Relaxed surfaces of U2IrZn3 (P63/mmc)

Miller indices refer to the conventional cell with roughly a = 5.2 Å, c = 9.2 Å. A slab's termination, or an adsorbate's site, needn't be the most stable one. Unless it was free, the lattice is the bulk crystal's, which may come from another functional.

A (0001) slab (4 Ir, 8 U and 12 Zn atoms, net moment 0.4 μB), relaxed in r2SCAN with the first 12 atoms held:
24
Lattice="5.2065 0 0 -2.6033 4.509 0 0 0 31.7254" pbc="T T F"
U 2.603 1.503 12.262
Ir 0 0 12.634
U 0 3.006 13.007
Zn 1.282 0.74 14.911
Zn 3.925 0.74 14.911
Zn 2.603 3.029 14.911
U 0 3.006 16.815
Ir 0 0 17.187
U 2.603 1.503 17.559
Zn 0 1.48 19.463
Zn -1.322 3.769 19.463
Zn 1.322 3.769 19.463
U 0 3.006 7.729
Ir 0 0 8.195
U 2.603 1.503 8.28
Zn 0 1.49 10.361
Zn -1.313 3.764 10.361
Zn 1.313 3.764 10.361
U 2.603 1.503 21.389
Ir 0 0 21.679
U 0 3.006 22.18
Zn 1.278 0.738 24.053
Zn 3.929 0.738 24.053
Zn 2.603 3.034 24.053

A (10-10) slab (6 Ir, 12 U and 18 Zn atoms), relaxed in r2SCAN with the first 12 atoms held:
36
Lattice="5.2065 0 0 0 9.1047 0 0 0 27.444" pbc="T T F"
U 2.603 4.924 12.219
Zn 0 6.829 12.242
U 2.603 8.733 12.219
Zn 1.282 2.276 12.982
Zn 3.925 2.276 12.982
Ir 0 0 13.722
Ir 0 4.552 13.722
Zn 1.282 6.829 14.462
Zn 3.925 6.829 14.462
U 2.603 0.372 15.225
Zn 0 2.276 15.202
U 2.603 4.18 15.225
Zn 2.603 6.828 7.723
U 0 4.947 7.798
U 0 8.71 7.798
Zn 1.33 2.276 8.497
Zn 3.877 2.276 8.497
Ir 2.603 -0.001 9.234
Ir 2.603 4.553 9.234
Zn 1.312 6.828 9.956
Zn 3.894 6.828 9.956
U 0 0.386 10.73
Zn 2.603 2.276 10.71
U 0 4.167 10.73
U 0 4.938 16.714
Zn 2.603 6.829 16.734
U 0 8.719 16.714
Zn 1.312 2.276 17.488
Zn 3.894 2.276 17.488
Ir 2.603 0.001 18.21
Ir 2.603 4.552 18.21
Zn 1.33 6.829 18.947
Zn 3.877 6.829 18.947
U 0 0.395 19.646
U 0 4.158 19.646
Zn 2.603 2.276 19.721

A (20-21) slab (10 Ir, 20 U and 30 Zn atoms, net moment 0.4 μB), relaxed in r2SCAN with the first 20 atoms held:
60
Lattice="5.2065 0 0 2.6033 18.7594 0 0 0 25.9079" pbc="T T F"
U 5.207 7.754 11.178
Ir 2.603 3.335 11.633
U 2.603 17.676 12.087
Zn 2.603 0.77 12.522
U 5.207 12.895 12.452
Zn 3.885 10.141 12.556
Zn 6.528 10.141 12.556
Ir 2.603 7.754 12.727
Zn 1.322 5.367 12.898
Zn 3.885 5.367 12.898
Zn 2.603 14.738 12.932
U 5.207 2.613 13.002
U 5.207 16.592 13.367
Ir 2.603 12.173 13.821
U 5.207 7.754 14.275
U 2.603 2.974 14.64
Zn 1.282 0.22 14.744
Zn 3.925 0.22 14.744
Zn 2.603 9.608 14.71
Ir 2.603 16.592 14.915
U 5.228 18.652 7.909
Zn 5.207 1.781 8.048
U 2.595 14.054 8.056
Zn 3.926 11.226 8.232
Zn 6.476 11.226 8.231
Zn 3.944 6.448 8.439
Zn 1.248 6.456 8.44
Zn 5.19 15.741 8.455
U 2.569 3.686 8.651
Ir 5.2 8.775 8.654
U 2.583 17.637 8.902
Ir 5.199 13.257 9.474
U 2.6 8.882 9.75
U 5.211 4.018 10.19
Zn 1.302 1.276 10.386
Zn 3.895 1.285 10.381
Zn 5.204 10.727 10.401
Ir 5.203 17.66 10.586
Zn 2.605 5.899 10.741
Zn 3.914 15.295 10.673
Zn 6.489 15.295 10.67
U 2.6 12.534 10.821
Zn 5.208 4.774 15.039
U 5.207 11.465 15.039
Zn 3.881 14.194 15.126
Zn 6.542 14.193 15.131
U 2.606 6.627 15.691
Ir 5.205 2.247 15.981
U 5.208 16.593 16.415
Ir 5.212 6.697 16.797
Zn 2.604 18.548 16.971
Zn 1.28 9.001 17.116
Zn 3.948 9.005 17.108
Zn 1.275 4.278 17.216
Zn 3.935 4.278 17.217
U 2.625 11.871 17.223
U 2.604 1.444 17.408
Zn 5.213 13.816 17.533
Ir 5.228 11.258 17.603
U 2.608 15.717 17.66

A (10-11) slab (6 Ir, 12 U and 18 Zn atoms), relaxed in r2SCAN with the first 12 atoms held:
36
Lattice="5.2065 0 0 2.6033 10.1601 0 0 0 27.0504" pbc="T T F"
Zn 1.322 3.79 11.751
Zn 3.885 3.79 11.751
Ir 2.603 6.158 12.098
Zn 3.885 8.526 12.445
Zn 6.528 8.526 12.445
U 2.603 1.078 12.936
U 5.207 5.824 13.61
Zn 5.207 2.774 13.802
Ir 5.207 0.077 14.118
Zn 2.603 7.541 14.434
U 2.603 4.49 14.626
U 5.207 9.237 15.3
Zn 3.941 5.835 7.733
Zn 6.472 5.834 7.733
Zn 1.339 0.327 8.44
Zn 3.868 0.327 8.44
Ir 5.207 8.055 8.366
U 5.207 3.081 8.853
U 2.603 7.921 9.496
Zn 2.603 4.726 9.699
Ir 2.603 2.066 10.11
Zn 5.207 9.56 10.488
U 5.207 6.458 10.616
U 5.207 1.078 11.259
Zn 1.298 1.801 15.792
Zn 3.912 1.798 15.796
Ir 5.206 4.159 16.146
Zn 3.896 6.49 16.491
Zn 6.516 6.495 16.48
U 2.612 9.344 16.884
U 2.605 3.75 17.641
Ir 5.201 8.264 17.928
Zn 2.612 0.703 18.119
U 5.206 2.618 18.611
Zn 5.224 5.654 18.564
U 2.6 7.642 19.132
